Relaxed structures: R-3m Bi2Te3(0001) on F-43m GaN(110)

4 cells of Bi2Te3(0001) on 5 of GaN(110), with [1-210] along [001]; the film is strained by +4.5% and +2.4% in the plane and −4.5% along its normal. The learned potential PET-MAD placed the film on the substrate, for up to three pairs of terminations. DFT then relaxed up to 6 Å on each side of the interface, with the rest of the substrate held and the rest of the film rigid, and the same atoms of each slab alone.

The strained slab of R-3m Bi2Te3(0001) alone (24 Bi and 36 Te atoms), relaxed in r2SCAN+rVV10:
60
Lattice="0 4.4965 0 -15.8976 0 0 0 0 40.96" pbc="T T F"
Te -13.337 0.173 6.783
Te -5.388 0.173 6.784
Te -9.363 2.421 6.783
Te -1.414 2.421 6.784
Bi -10.706 0.173 8.415
Bi -2.757 0.173 8.415
Bi -14.68 2.422 8.415
Bi -6.732 2.422 8.415
Te -8.074 0.172 10.395
Te -0.125 0.172 10.394
Te -12.049 2.42 10.395
Te -4.099 2.42 10.395
Bi -13.409 0.172 12.379
Bi -5.46 0.172 12.379
Bi -9.435 2.42 12.379
Bi -1.486 2.42 12.379
Te -10.771 0.172 14.017
Te -2.822 0.172 14.017
Te -14.746 2.42 14.017
Te -6.797 2.42 14.017
Te -8.077 0.172 16.88
Te -0.129 0.172 16.88
Te -12.052 2.421 16.88
Te -4.103 2.421 16.88
Bi -13.386 0.172 18.517
Bi -5.437 0.172 18.517
Bi -9.412 2.42 18.517
Bi -1.463 2.42 18.517
Te -10.748 0.171 20.477
Te -2.799 0.171 20.477
Te -14.723 2.419 20.477
Te -6.774 2.419 20.477
Bi -8.11 0.172 22.438
Bi -0.161 0.172 22.438
Bi -12.084 2.42 22.438
Bi -4.135 2.42 22.438
Te -13.421 0.172 24.075
Te -5.472 0.172 24.075
Te -9.446 2.42 24.075
Te -1.498 2.42 24.075
Te -10.727 0.172 26.939
Te -2.778 0.172 26.939
Te -14.701 2.421 26.939
Te -6.753 2.421 26.939
Bi -8.087 0.172 28.575
Bi -0.138 0.172 28.575
Bi -12.061 2.42 28.575
Bi -4.112 2.42 28.575
Te -13.415 0.174 30.537
Te -5.466 0.174 30.537
Te -9.44 2.423 30.537
Te -1.491 2.423 30.537
Bi -10.786 0.174 32.544
Bi -2.837 0.174 32.544
Bi -14.76 2.423 32.544
Bi -6.811 2.423 32.544
Te -8.153 0.175 34.175
Te -0.204 0.175 34.175
Te -12.128 2.423 34.175
Te -4.179 2.423 34.175
